Relaxed structures from a DFT study of the CsCl-type RuSi(110) / 6.7 O atoms per nm² / CsCl-type RuSi(110) junction

They can include metastable forms and reference structures, such as a clean host or a free molecule. Learned potentials proposed many of the starting structures, and made any amorphous part.

The stack (4 O, 53 Ru and 53 Si atoms), relaxed in r2SCAN under constraints:
110
Lattice="7.1371 0 0 2.379 8.4111 0 0 0 34" pbc="T T F"
Si 3.569 0 6.5
Ru 5.948 0.841 6.5
Si 1.19 1.682 6.5
Ru 3.569 2.523 6.5
Si 5.948 3.364 6.5
Ru 1.19 4.206 6.5
Si 3.569 5.047 6.5
Ru 5.948 5.888 6.5
Si 8.327 6.729 6.5
Ru 3.569 7.57 6.5
Si 0 0 8.56
Ru 2.379 0.841 8.56
Si 4.758 1.682 8.56
Ru 7.137 2.523 8.56
Si 2.379 3.364 8.56
Ru 4.758 4.206 8.56
Si 7.137 5.047 8.56
Ru 2.379 5.888 8.56
Si 4.758 6.729 8.56
Ru 7.137 7.57 8.56
Si 3.561 0.006 10.604
Ru 5.944 0.832 10.598
Si 1.187 1.678 10.615
Ru 3.563 2.523 10.607
Si 5.952 3.361 10.593
Ru 1.199 4.222 10.624
Si 3.574 5.047 10.611
Ru 5.951 5.89 10.614
Si 8.323 6.733 10.6
Ru 3.567 7.562 10.624
Ru 7.119 2.508 12.63
Ru 4.759 4.195 12.638
Ru 7.156 7.57 12.648
Si 0.012 0.015 12.715
Ru 2.389 0.843 12.666
Si 4.78 1.664 12.66
Si 2.335 3.361 12.68
Si 7.121 5.042 12.709
Ru 2.407 5.909 12.719
Si 4.786 6.722 12.703
Ru 8.244 4.146 14.644
Si 3.571 4.948 14.612
Ru 5.913 0.86 14.714
Ru 3.57 2.566 14.69
Ru 5.966 5.928 14.664
Si 8.284 6.741 14.715
Ru 3.584 7.681 14.732
Si 3.57 0.001 14.812
Si 1.189 1.671 14.768
Si 5.889 3.389 14.864
O 3.357 5.904 15.999
Ru 2.482 0.952 16.843
Si 2.769 3.285 16.753
Ru 7.312 7.552 16.828
Si 0.057 0.041 16.892
Si 4.891 1.502 16.884
Ru 7.061 2.464 16.858
O 1.404 4.194 16.864
O 5.749 5.775 16.866
Si 4.205 5.823 17.453
O 3.807 4.203 17.68
Si 3.657 0.014 18.924
Si 8.549 6.629 18.879
Ru 3.68 7.586 18.916
Ru 6.053 0.784 18.985
Si 1.298 1.623 18.952
Ru 3.7 2.459 19.028
Si 6.066 3.366 19.034
Ru 1.181 4.075 19.046
Ru 6.186 5.957 19.02
Si 4.869 6.642 20.926
Ru 2.498 0.794 21.024
Si 4.884 1.625 21.025
Si 2.495 3.389 20.952
Si 7.243 5.017 20.992
Ru 2.487 5.867 21.039
Si 2.492 8.355 21.008
Ru 7.247 2.443 21.07
Ru 4.893 4.14 21.068
Ru 7.259 7.557 21.065
Si 8.464 6.674 23.04
Ru 6.077 0.793 23.109
Si 1.319 1.631 23.078
Ru 3.681 2.471 23.087
Si 6.058 3.328 23.058
Ru 1.318 4.153 23.078
Si 3.69 5.007 23.064
Ru 6.078 5.844 23.086
Ru 3.706 7.522 23.078
Si 6.076 8.359 23.071
Ru 2.505 0.793 25.126
Si 4.884 1.634 25.126
Ru 7.263 2.475 25.126
Si 2.505 3.316 25.126
Ru 4.884 4.157 25.126
Si 7.263 4.998 25.126
Ru 2.505 5.839 25.126
Si 4.884 6.68 25.126
Ru 7.263 7.522 25.126
Si 2.505 8.363 25.126
Ru 6.074 0.793 27.187
Si 1.316 1.634 27.187
Ru 3.695 2.475 27.187
Si 6.074 3.316 27.187
Ru 1.316 4.157 27.187
Si 3.695 4.998 27.187
Ru 6.074 5.839 27.187
Si 8.453 6.68 27.187
Ru 3.695 7.522 27.187
Si 6.074 8.363 27.187

The stack (4 O, 53 Ru and 53 Si atoms), relaxed in r2SCAN under constraints:
110
Lattice="7.1371 0 0 2.379 8.4111 0 0 0 34" pbc="T T F"
Si 3.569 0 6.5
Ru 5.948 0.841 6.5
Si 1.19 1.682 6.5
Ru 3.569 2.523 6.5
Si 5.948 3.364 6.5
Ru 1.19 4.206 6.5
Si 3.569 5.047 6.5
Ru 5.948 5.888 6.5
Si 8.327 6.729 6.5
Ru 3.569 7.57 6.5
Si 0 0 8.56
Ru 2.379 0.841 8.56
Si 4.758 1.682 8.56
Ru 7.137 2.523 8.56
Si 2.379 3.364 8.56
Ru 4.758 4.206 8.56
Si 7.137 5.047 8.56
Ru 2.379 5.888 8.56
Si 4.758 6.729 8.56
Ru 7.137 7.57 8.56
Si 3.569 0.005 10.622
Ru 5.951 0.851 10.593
Si 1.199 1.677 10.644
Ru 3.575 2.529 10.601
Si 5.945 3.363 10.616
Ru 8.32 4.198 10.587
Si 3.576 5.041 10.616
Ru 5.941 5.891 10.608
Si 8.317 6.737 10.635
Ru 3.574 7.569 10.596
Ru 2.364 0.862 12.638
Ru 7.12 2.528 12.647
Ru 2.384 5.859 12.605
Ru 7.173 7.577 12.624
Si 7.134 0 12.679
Si 4.731 1.657 12.723
Si 2.388 3.361 12.696
Ru 4.761 4.188 12.665
Si 7.149 5.038 12.692
Si 4.789 6.786 12.718
Ru 5.968 5.852 14.637
Ru 3.464 7.463 14.623
Ru 6.042 0.906 14.748
Si 1.262 1.729 14.706
Ru 1.211 4.184 14.677
Si 8.338 6.757 14.674
Ru 3.579 2.534 14.772
Si 5.961 3.408 14.823
Si 3.566 5.02 14.79
Si 4.12 0.647 16.109
O 5.978 7.466 16.076
Si 7.027 0.304 16.734
Ru 2.303 5.775 16.749
Si 2.464 3.382 16.815
Ru 4.819 4.345 16.817
O 3.898 8.244 16.812
Ru 7.302 2.645 16.876
Si 7.144 5.113 16.994
Si 4.73 6.728 17.002
O 3.962 0.845 17.785
O 8.714 7.687 17.792
Si 5.99 3.401 18.884
Si 1.23 1.931 19.044
Ru 3.602 2.776 18.973
Ru 8.31 4.32 19.021
Si 3.486 5.191 18.964
Ru 5.836 5.898 18.99
Si 5.944 8.261 19.111
Ru 6.153 1.018 19.152
Ru 3.596 7.686 19.163
Ru 2.477 1.016 21.018
Si 4.837 1.825 21.015
Si 2.438 3.52 21.02
Si 7.214 5.207 20.998
Si 0.033 0.107 21.091
Ru 7.217 2.694 21.146
Ru 4.802 4.309 21.117
Ru 2.436 5.997 21.149
Si 4.79 6.841 21.076
Ru 7.165 7.702 21.095
Si 3.634 0.127 23.088
Ru 6.001 0.966 23.138
Si 1.247 1.828 23.123
Ru 3.613 2.639 23.139
Si 5.996 3.508 23.125
Si 3.605 5.17 23.109
Ru 5.986 6.018 23.137
Si 8.372 6.852 23.135
Ru 3.636 7.733 23.127
Ru 1.234 4.348 23.171
Si 0.052 0.135 25.181
Ru 2.431 0.976 25.181
Si 4.81 1.817 25.181
Ru 7.189 2.658 25.181
Si 2.431 3.499 25.181
Ru 4.81 4.34 25.181
Si 7.189 5.181 25.181
Ru 2.431 6.022 25.181
Si 4.81 6.864 25.181
Ru 7.189 7.705 25.181
Si 3.62 0.135 27.241
Ru 5.999 0.976 27.241
Si 1.241 1.817 27.241
Ru 3.62 2.658 27.241
Si 5.999 3.499 27.241
Ru 1.241 4.34 27.241
Si 3.62 5.181 27.241
Ru 5.999 6.022 27.241
Si 8.378 6.864 27.241
Ru 3.62 7.705 27.241

The stack (4 O, 53 Ru and 53 Si atoms), relaxed in r2SCAN under constraints:
110
Lattice="7.1371 0 0 2.379 8.4111 0 0 0 34" pbc="T T F"
Si 3.569 0 6.5
Ru 5.948 0.841 6.5
Si 1.19 1.682 6.5
Ru 3.569 2.523 6.5
Si 5.948 3.364 6.5
Ru 1.19 4.206 6.5
Si 3.569 5.047 6.5
Ru 5.948 5.888 6.5
Si 8.327 6.729 6.5
Ru 3.569 7.57 6.5
Si 0 0 8.56
Ru 2.379 0.841 8.56
Si 4.758 1.682 8.56
Ru 7.137 2.523 8.56
Si 2.379 3.364 8.56
Ru 4.758 4.206 8.56
Si 7.137 5.047 8.56
Ru 2.379 5.888 8.56
Si 4.758 6.729 8.56
Ru 7.137 7.57 8.56
Si 3.574 0.01 10.61
Ru 5.965 0.86 10.621
Si 1.205 1.674 10.631
Ru 3.573 2.523 10.593
Si 5.938 3.36 10.608
Ru 8.316 4.193 10.611
Si 3.573 5.037 10.611
Ru 5.938 5.881 10.611
Si 8.319 6.741 10.631
Ru 3.573 7.565 10.596
Ru 2.366 0.867 12.624
Ru 2.39 5.871 12.621
Ru 7.158 7.567 12.627
Si 7.116 0.006 12.71
Ru 7.128 2.54 12.711
Si 2.405 3.352 12.68
Ru 4.746 4.152 12.662
Si 7.142 5.041 12.685
Si 4.785 6.798 12.652
Si 4.727 1.64 12.771
Ru 5.929 5.82 14.607
Si 8.373 6.792 14.639
Ru 3.536 7.548 14.621
Si 1.218 1.696 14.656
Ru 1.255 4.297 14.732
Ru 5.995 0.839 14.833
Ru 3.521 2.545 14.819
Si 5.928 3.343 14.773
Si 3.576 5.061 14.798
O 5.436 7.634 16.002
Si 4.027 0.617 16.116
Si 7.082 4.994 16.603
Ru 7.237 2.647 16.783
Ru 4.824 4.284 16.826
Si 7.097 0.065 16.918
Si 2.444 3.478 16.867
Ru 2.475 5.96 16.85
Si 4.691 6.573 17.091
O 1.469 0.91 17.417
O 7.507 6.333 17.452
O 4.132 0.656 17.818
Si 6.042 3.349 18.845
Ru 6.046 0.979 18.989
Si 1.226 1.741 18.984
Ru 3.694 2.682 18.987
Ru 1.236 4.125 18.985
Si 3.556 5.086 19.014
Ru 5.991 5.831 19.008
Ru 3.62 7.532 19.008
Si 5.919 8.205 19.154
Si 7.129 0.029 20.951
Ru 2.417 0.894 20.96
Si 4.804 1.719 21.031
Si 2.453 3.4 20.976
Si 7.242 5.095 21.007
Si 4.795 6.709 21.031
Ru 7.193 2.557 21.076
Ru 4.825 4.247 21.073
Ru 2.435 5.885 21.078
Ru 7.17 7.615 21.062
Si 3.629 0.021 23.066
Ru 5.993 0.87 23.094
Si 1.226 1.717 23.089
Ru 3.603 2.541 23.073
Si 5.999 3.399 23.084
Ru 1.228 4.238 23.108
Si 3.605 5.08 23.066
Ru 5.996 5.922 23.101
Si 8.381 6.755 23.098
Ru 3.623 7.624 23.067
Si 0.046 0.032 25.136
Ru 2.426 0.873 25.136
Si 4.805 1.715 25.136
Ru 7.184 2.556 25.136
Si 2.426 3.397 25.136
Ru 4.805 4.238 25.136
Si 7.184 5.079 25.136
Ru 2.426 5.92 25.136
Si 4.805 6.761 25.136
Ru 7.184 7.602 25.136
Si 3.615 0.032 27.196
Ru 5.994 0.873 27.196
Si 1.236 1.715 27.196
Ru 3.615 2.556 27.196
Si 5.994 3.397 27.196
Ru 1.236 4.238 27.196
Si 3.615 5.079 27.196
Ru 5.994 5.92 27.196
Si 8.373 6.761 27.196
Ru 3.615 7.602 27.196

The stack (4 O, 53 Ru and 53 Si atoms), relaxed in r2SCAN under constraints:
110
Lattice="7.1371 0 0 2.379 8.4111 0 0 0 34" pbc="T T F"
Si 3.569 0 6.5
Ru 5.948 0.841 6.5
Si 1.19 1.682 6.5
Ru 3.569 2.523 6.5
Si 5.948 3.364 6.5
Ru 1.19 4.206 6.5
Si 3.569 5.047 6.5
Ru 5.948 5.888 6.5
Si 8.327 6.729 6.5
Ru 3.569 7.57 6.5
Si 0 0 8.56
Ru 2.379 0.841 8.56
Si 4.758 1.682 8.56
Ru 7.137 2.523 8.56
Si 2.379 3.364 8.56
Ru 4.758 4.206 8.56
Si 7.137 5.047 8.56
Ru 2.379 5.888 8.56
Si 4.758 6.729 8.56
Ru 7.137 7.57 8.56
Si 3.566 0 10.632
Ru 5.945 0.838 10.574
Si 1.191 1.668 10.611
Ru 3.552 2.512 10.598
Si 5.938 3.364 10.629
Ru 1.194 4.198 10.59
Si 3.561 5.059 10.607
Ru 5.972 5.904 10.606
Si 8.331 6.744 10.639
Ru 3.584 7.567 10.592
Ru 7.133 2.49 12.597
Ru 4.782 4.198 12.595
Ru 2.35 5.924 12.604
Si 7.121 0.007 12.714
Ru 2.356 0.806 12.655
Si 4.737 1.686 12.741
Si 2.392 3.401 12.665
Si 7.122 5.048 12.676
Ru 7.15 7.646 12.672
Si 4.69 6.712 12.782
Ru 3.473 2.537 14.615
Si 5.954 3.376 14.603
Ru 1.185 4.147 14.562
Ru 6.031 6 14.642
Si 8.359 6.742 14.703
Si 3.544 0.077 14.806
Ru 6.009 0.985 14.785
Si 1.166 1.693 14.831
Ru 3.563 7.647 14.786
O 5.49 4.279 15.945
O 2.672 4.352 15.975
Si 3.183 5.879 16.378
Si 6.884 6.96 16.643
Si 1.885 0.322 17.007
Ru 4.23 0.844 17.076
Si 6.668 1.772 17.056
Ru 1.79 2.734 17.054
Ru 9.049 7.707 17.098
Si 5.513 4.426 17.598
O 4.154 5.386 17.647
O 6.606 5.686 17.711
Si 3.121 1.895 19.04
Si 5.474 0.199 19.117
Ru 0.716 1.053 19.118
Ru 5.533 2.688 19.092
Si 7.923 3.577 19.174
Si 3.065 6.964 19.223
Ru 3.08 4.33 19.258
Ru 7.949 6.172 19.306
Ru 5.448 7.887 19.254
Si 4.351 3.616 21.122
Si 1.926 0.229 21.197
Ru 4.351 1.091 21.244
Si 6.697 1.91 21.18
Ru 1.938 2.683 21.231
Si 1.956 5.246 21.186
Si 6.655 6.895 21.154
Ru 6.713 4.385 21.252
Ru 4.298 6.124 21.267
Ru 9.093 7.835 21.272
Si 7.874 3.583 23.232
Si 5.505 5.259 23.249
Si 3.139 6.941 23.243
Si 5.501 0.229 23.265
Ru 0.753 1.066 23.307
Si 3.13 1.899 23.265
Ru 5.497 2.748 23.294
Ru 3.111 4.41 23.275
Ru 7.882 6.115 23.275
Ru 5.521 7.798 23.281
Si 1.938 0.219 25.318
Ru 4.317 1.06 25.318
Si 6.696 1.901 25.318
Ru 1.938 2.743 25.318
Si 4.317 3.584 25.318
Ru 6.696 4.425 25.318
Si 1.938 5.266 25.318
Ru 4.317 6.107 25.318
Si 6.696 6.948 25.318
Ru 9.075 7.789 25.318
Si 5.506 0.219 27.378
Ru 0.748 1.06 27.378
Si 3.127 1.901 27.378
Ru 5.506 2.743 27.378
Si 7.885 3.584 27.378
Ru 3.127 4.425 27.378
Si 5.506 5.266 27.378
Ru 7.885 6.107 27.378
Si 3.127 6.948 27.378
Ru 5.506 7.789 27.378

The stack (4 O, 48 Ru and 48 Si atoms), relaxed in r2SCAN under constraints:
100
Lattice="7.1371 0 0 2.379 8.4111 0 0 0 34" pbc="T T F"
Si 3.569 0 6.5
Ru 5.948 0.841 6.5
Si 1.19 1.682 6.5
Ru 3.569 2.523 6.5
Si 5.948 3.364 6.5
Ru 1.19 4.206 6.5
Si 3.569 5.047 6.5
Ru 5.948 5.888 6.5
Si 8.327 6.729 6.5
Ru 3.569 7.57 6.5
Si 0 0 8.56
Ru 2.379 0.841 8.56
Si 4.758 1.682 8.56
Ru 7.137 2.523 8.56
Si 2.379 3.364 8.56
Ru 4.758 4.206 8.56
Si 7.137 5.047 8.56
Ru 2.379 5.888 8.56
Si 4.758 6.729 8.56
Ru 7.137 7.57 8.56
Ru 5.941 0.833 10.572
Si 1.191 1.679 10.625
Ru 3.576 2.545 10.589
Ru 1.192 4.198 10.597
Si 3.571 5.054 10.631
Ru 5.952 5.889 10.585
Si 8.334 6.723 10.643
Ru 3.571 7.569 10.577
Si 5.944 8.407 10.633
Si 5.944 3.372 10.655
Ru 2.392 0.834 12.598
Ru 7.119 2.479 12.611
Ru 4.794 4.223 12.64
Ru 2.366 5.925 12.617
Ru 7.121 7.567 12.623
Si 0.005 0.004 12.675
Si 4.751 1.674 12.692
Si 2.382 3.404 12.692
Si 7.108 5.072 12.705
Si 4.751 6.707 12.741
Ru 3.525 2.496 14.59
Ru 8.239 4.15 14.581
Ru 5.913 0.769 14.678
Si 5.944 3.41 14.702
Ru 3.602 7.665 14.683
Si 3.602 0.044 14.799
Ru 6.06 5.997 14.819
Si 8.487 6.709 14.89
Si 1.132 1.682 14.992
O 3.4 4.201 15.976
Si 3.984 5.79 16.015
O 5.851 3.398 16.504
Ru 0.198 0.569 16.945
Ru 2.784 0.991 16.898
O 8.247 4.256 16.897
Si 6.663 4.997 16.918
Si 5.284 1.768 16.952
Ru 7.366 7.568 16.985
Si 2.514 3.299 17.094
O 3.6 5.979 17.622
Si 1.213 1.692 18.884
Si 6.089 8.361 18.938
Ru 3.737 2.635 19.06
Si 3.771 5.036 19.053
Si 8.44 6.779 19.054
Ru 3.772 7.672 19.088
Ru 5.969 0.835 19.194
Ru 1.295 4.133 19.239
Ru 6.158 5.824 19.178
Si 6.061 3.381 19.276
Si 0.162 0.001 21.115
Si 2.511 3.36 21.15
Ru 2.581 5.926 21.118
Si 4.918 6.762 21.147
Ru 2.531 0.864 21.164
Si 4.877 1.685 21.201
Ru 7.266 2.489 21.229
Ru 4.888 4.205 21.224
Si 7.301 5.062 21.19
Ru 7.285 7.557 21.212
Si 3.71 0.005 23.225
Ru 6.089 0.846 23.225
Si 1.331 1.687 23.225
Ru 3.71 2.528 23.225
Si 6.089 3.369 23.225
Ru 1.331 4.21 23.225
Si 3.71 5.052 23.225
Ru 6.089 5.893 23.225
Si 8.468 6.734 23.225
Ru 3.71 7.575 23.225
Si 0.141 0.005 25.286
Ru 2.52 0.846 25.286
Si 4.899 1.687 25.286
Ru 7.278 2.528 25.286
Si 2.52 3.369 25.286
Ru 4.899 4.21 25.286
Si 7.278 5.052 25.286
Ru 2.52 5.893 25.286
Si 4.899 6.734 25.286
Ru 7.278 7.575 25.286

One of the parted halves (4 O, 28 Ru and 28 Si atoms), relaxed in r2SCAN with the first 20 atoms held:
60
Lattice="7.1371 0 0 2.379 8.4111 0 0 0 34" pbc="T T F"
Si 3.569 0 6.5
Ru 5.948 0.841 6.5
Si 1.19 1.682 6.5
Ru 3.569 2.523 6.5
Si 5.948 3.364 6.5
Ru 1.19 4.206 6.5
Si 3.569 5.047 6.5
Ru 5.948 5.888 6.5
Si 8.327 6.729 6.5
Ru 3.569 7.57 6.5
Si 0 0 8.56
Ru 2.379 0.841 8.56
Si 4.758 1.682 8.56
Ru 7.137 2.523 8.56
Si 2.379 3.364 8.56
Ru 4.758 4.206 8.56
Si 7.137 5.047 8.56
Ru 2.379 5.888 8.56
Si 4.758 6.729 8.56
Ru 7.137 7.57 8.56
Ru 5.936 0.822 10.585
Si 1.19 1.683 10.607
Ru 3.562 2.517 10.592
Si 5.935 3.38 10.628
Ru 1.19 4.194 10.595
Si 3.567 5.053 10.627
Ru 5.963 5.909 10.596
Si 8.339 6.717 10.644
Ru 3.576 7.568 10.589
Si 5.954 8.401 10.619
Ru 2.368 0.834 12.62
Ru 7.126 2.481 12.597
Ru 4.782 4.202 12.592
Ru 2.339 5.909 12.62
Si 4.787 1.688 12.658
Si 2.427 3.41 12.731
Si 7.103 5.075 12.707
Ru 7.119 7.593 12.672
Si 9.503 8.398 12.688
Si 4.75 6.658 12.775
Ru 8.295 4.12 14.615
Si 3.555 0.073 14.745
Ru 5.963 0.884 14.695
Si 1.206 1.633 14.689
Ru 3.661 2.517 14.652
Si 5.968 3.42 14.731
Ru 5.972 5.923 14.703
Ru 3.544 7.595 14.707
Si 8.41 6.582 14.807
Si 2.486 3.589 16.508
Ru 7.079 7.572 16.624
Ru 2.423 1.076 16.661
Ru 7.275 2.49 16.708
Si 9.428 8.343 16.697
Si 4.674 1.515 16.802
Si 3.936 6.318 16.793
O 5.565 6.199 16.982
O 3.25 4.866 17.235
O 5.634 2.411 17.767
O 3.234 7.487 17.822

One of the parted halves (3 O, 28 Ru and 28 Si atoms), relaxed in r2SCAN with the first 20 atoms held:
59
Lattice="7.1371 0 0 2.379 8.4111 0 0 0 34" pbc="T T F"
Si 3.569 0 6.5
Ru 5.948 0.841 6.5
Si 1.19 1.682 6.5
Ru 3.569 2.523 6.5
Si 5.948 3.364 6.5
Ru 1.19 4.206 6.5
Si 3.569 5.047 6.5
Ru 5.948 5.888 6.5
Si 8.327 6.729 6.5
Ru 3.569 7.57 6.5
Si 0 0 8.56
Ru 2.379 0.841 8.56
Si 4.758 1.682 8.56
Ru 7.137 2.523 8.56
Si 2.379 3.364 8.56
Ru 4.758 4.206 8.56
Si 7.137 5.047 8.56
Ru 2.379 5.888 8.56
Si 4.758 6.729 8.56
Ru 7.137 7.57 8.56
Ru 5.941 0.827 10.581
Si 1.189 1.689 10.614
Ru 3.565 2.517 10.589
Si 5.939 3.383 10.635
Ru 1.202 4.202 10.593
Si 3.57 5.054 10.633
Ru 5.953 5.893 10.576
Si 8.334 6.715 10.649
Ru 3.573 7.57 10.59
Si 5.947 8.398 10.623
Ru 2.366 0.845 12.625
Si 4.786 1.684 12.639
Ru 7.133 2.504 12.6
Ru 4.781 4.204 12.601
Ru 2.35 5.916 12.63
Ru 7.094 7.564 12.627
Si 2.41 3.417 12.74
Si 7.093 5.08 12.714
Si 2.386 8.395 12.663
Si 4.759 6.664 12.788
Ru 5.944 0.806 14.596
Ru 3.655 2.526 14.623
Ru 8.28 4.133 14.636
Ru 5.985 5.95 14.726
Ru 3.565 7.612 14.723
Si 3.55 0.102 14.763
Si 1.19 1.623 14.753
Si 5.944 3.435 14.754
Si 8.42 6.61 14.822
Si 2.474 3.601 16.528
Ru 7.106 2.411 16.647
Ru 7.074 7.596 16.615
Ru 2.521 1.179 16.736
Si 4.869 1.575 16.725
Si 9.421 8.398 16.73
Si 3.927 6.339 16.809
O 5.552 6.233 17.023
O 3.284 4.86 17.228
O 3.176 7.465 17.835

One of the parted halves (1 O, 25 Ru and 25 Si atoms), relaxed in r2SCAN with the first 20 atoms held:
51
Lattice="7.1371 0 0 2.379 8.4111 0 0 0 34" pbc="T T F"
Ru 2.377 0.749 25.211
Si 4.756 1.59 25.211
Ru 7.135 2.431 25.211
Si 2.377 3.272 25.211
Ru 4.756 4.113 25.211
Si 7.135 4.954 25.211
Ru 2.377 5.795 25.211
Si 4.756 6.636 25.211
Ru 7.135 7.478 25.211
Si 2.377 8.319 25.211
Ru 5.945 0.749 27.271
Si 1.187 1.59 27.271
Ru 3.566 2.431 27.271
Si 5.945 3.272 27.271
Ru 1.187 4.113 27.271
Si 3.566 4.954 27.271
Ru 5.945 5.795 27.271
Si 8.324 6.636 27.271
Ru 3.566 7.478 27.271
Si 5.945 8.319 27.271
O 8.909 7.483 17.937
Si 8.129 6.41 18.898
Si 1.262 1.629 19.043
Si 5.96 3.251 19.031
Si 3.516 4.951 18.997
Si 5.937 8.315 18.996
Ru 6.032 0.815 19.114
Ru 3.576 2.43 19.125
Ru 1.181 4.063 19.141
Ru 5.87 5.757 19.13
Ru 3.602 7.573 19.1
Si 4.766 1.591 21.05
Si 2.381 3.269 21.078
Si 7.112 4.936 21.067
Ru 2.372 5.82 21.095
Si 4.749 6.645 21.055
Ru 7.157 7.472 21.083
Si 2.389 8.326 21.068
Ru 2.404 0.74 21.154
Ru 7.123 2.426 21.178
Ru 4.733 4.101 21.161
Si 3.556 4.959 23.15
Si 8.326 6.638 23.144
Ru 5.939 0.731 23.169
Si 1.197 1.589 23.162
Ru 3.561 2.426 23.182
Si 5.938 3.272 23.166
Ru 1.191 4.126 23.163
Ru 5.949 5.805 23.153
Ru 3.565 7.471 23.163
Si 5.956 8.315 23.155

One of the parted halves (4 O, 28 Ru and 29 Si atoms), relaxed in r2SCAN with the first 20 atoms held:
61
Lattice="7.1371 0 0 2.379 8.4111 0 0 0 34" pbc="T T F"
Si 3.569 0 6.5
Ru 5.948 0.841 6.5
Si 1.19 1.682 6.5
Ru 3.569 2.523 6.5
Si 5.948 3.364 6.5
Ru 1.19 4.206 6.5
Si 3.569 5.047 6.5
Ru 5.948 5.888 6.5
Si 8.327 6.729 6.5
Ru 3.569 7.57 6.5
Si 0 0 8.56
Ru 2.379 0.841 8.56
Si 4.758 1.682 8.56
Ru 7.137 2.523 8.56
Si 2.379 3.364 8.56
Ru 4.758 4.206 8.56
Si 7.137 5.047 8.56
Ru 2.379 5.888 8.56
Si 4.758 6.729 8.56
Ru 7.137 7.57 8.56
Ru 5.937 0.827 10.583
Si 1.195 1.681 10.615
Ru 3.565 2.516 10.607
Si 5.94 3.382 10.638
Ru 1.202 4.199 10.586
Si 3.571 5.051 10.631
Ru 5.952 5.894 10.588
Si 8.339 6.715 10.64
Ru 3.571 7.566 10.584
Si 5.949 8.4 10.621
Ru 2.359 0.804 12.636
Ru 7.144 2.507 12.589
Ru 4.785 4.21 12.623
Ru 2.349 5.904 12.624
Ru 7.115 7.566 12.641
Si 4.781 1.687 12.653
Si 2.405 3.426 12.734
Si 7.097 5.088 12.699
Si 2.39 8.393 12.67
Si 4.743 6.676 12.77
Ru 5.966 0.848 14.611
Ru 3.604 2.499 14.637
Ru 8.242 4.146 14.631
Si 5.931 3.354 14.724
Ru 6.043 5.99 14.739
Si 3.592 0.047 14.783
Si 1.216 1.62 14.753
Si 8.4 6.677 14.774
Ru 3.543 7.561 14.754
Si 2.359 3.39 16.598
Ru 2.54 1.006 16.699
Si 4.856 1.718 16.714
Ru 7.134 2.5 16.698
Ru 7.279 7.685 16.722
Si 0.084 0.012 16.824
O 5.23 5.505 16.842
Si 3.691 6.114 16.762
Si 6.758 4.828 17.038
O 2.905 4.767 17.304
O 7.52 6.02 17.819
O 3.345 7.355 17.843

One of the parted halves (25 Ru and 24 Si atoms), relaxed in r2SCAN with the first 20 atoms held:
49
Lattice="7.1371 0 0 2.379 8.4111 0 0 0 34" pbc="T T F"
Ru 2.377 0.749 25.211
Si 4.756 1.59 25.211
Ru 7.135 2.431 25.211
Si 2.377 3.272 25.211
Ru 4.756 4.113 25.211
Si 7.135 4.954 25.211
Ru 2.377 5.795 25.211
Si 4.756 6.636 25.211
Ru 7.135 7.478 25.211
Si 2.377 8.319 25.211
Ru 5.945 0.749 27.271
Si 1.187 1.59 27.271
Ru 3.566 2.431 27.271
Si 5.945 3.272 27.271
Ru 1.187 4.113 27.271
Si 3.566 4.954 27.271
Ru 5.945 5.795 27.271
Si 8.324 6.636 27.271
Ru 3.566 7.478 27.271
Si 5.945 8.319 27.271
Si 1.187 1.651 19.046
Si 5.952 3.21 19.047
Ru 3.57 2.432 19.108
Si 3.544 4.998 19.062
Ru 5.876 5.704 19.135
Ru 3.641 7.569 19.136
Si 5.973 8.275 19.061
Ru 5.969 0.813 19.153
Ru 1.169 4.048 19.153
Si 7.159 4.984 21.018
Si 4.758 6.636 21.044
Si 2.357 8.288 21.019
Si 4.752 1.593 21.056
Si 2.385 3.268 21.057
Ru 2.389 0.774 21.168
Ru 7.138 2.43 21.2
Ru 4.75 4.088 21.169
Ru 2.403 5.796 21.163
Ru 7.114 7.476 21.163
Si 3.551 4.966 23.132
Si 5.963 8.307 23.132
Ru 5.948 0.741 23.184
Si 1.195 1.587 23.163
Ru 3.567 2.431 23.194
Si 5.941 3.274 23.163
Ru 1.186 4.121 23.184
Ru 5.939 5.785 23.179
Si 8.326 6.636 23.154
Ru 3.574 7.489 23.179

One of the parted halves (25 Ru and 25 Si atoms), relaxed in r2SCAN with the first 20 atoms held:
50
Lattice="7.1371 0 0 2.379 8.4111 0 0 0 34" pbc="T T F"
Si 3.569 0 6.5
Ru 5.948 0.841 6.5
Si 1.19 1.682 6.5
Ru 3.569 2.523 6.5
Si 5.948 3.364 6.5
Ru 1.19 4.206 6.5
Si 3.569 5.047 6.5
Ru 5.948 5.888 6.5
Si 8.327 6.729 6.5
Ru 3.569 7.57 6.5
Si 0 0 8.56
Ru 2.379 0.841 8.56
Si 4.758 1.682 8.56
Ru 7.137 2.523 8.56
Si 2.379 3.364 8.56
Ru 4.758 4.206 8.56
Si 7.137 5.047 8.56
Ru 2.379 5.888 8.56
Si 4.758 6.729 8.56
Ru 7.137 7.57 8.56
Si 3.568 0.001 10.616
Ru 5.947 0.842 10.602
Si 1.189 1.683 10.617
Ru 3.568 2.524 10.602
Si 5.947 3.365 10.616
Ru 8.326 4.206 10.602
Si 3.568 5.047 10.617
Ru 5.947 5.889 10.602
Si 8.327 6.729 10.617
Ru 3.568 7.571 10.602
Ru 2.379 0.841 12.626
Ru 7.138 2.525 12.626
Ru 4.758 4.206 12.625
Ru 2.379 5.888 12.626
Ru 7.138 7.571 12.626
Si 7.136 0.001 12.726
Si 4.757 1.684 12.725
Si 2.378 3.366 12.726
Si 7.137 5.048 12.725
Si 4.757 6.731 12.725
Ru 5.947 0.845 14.652
Ru 3.566 2.523 14.652
Ru 8.325 4.209 14.653
Ru 5.946 5.89 14.651
Ru 3.566 7.571 14.653
Si 3.568 0.001 14.781
Si 1.188 1.684 14.779
Si 5.945 3.367 14.78
Si 3.568 5.047 14.779
Si 8.324 6.732 14.779
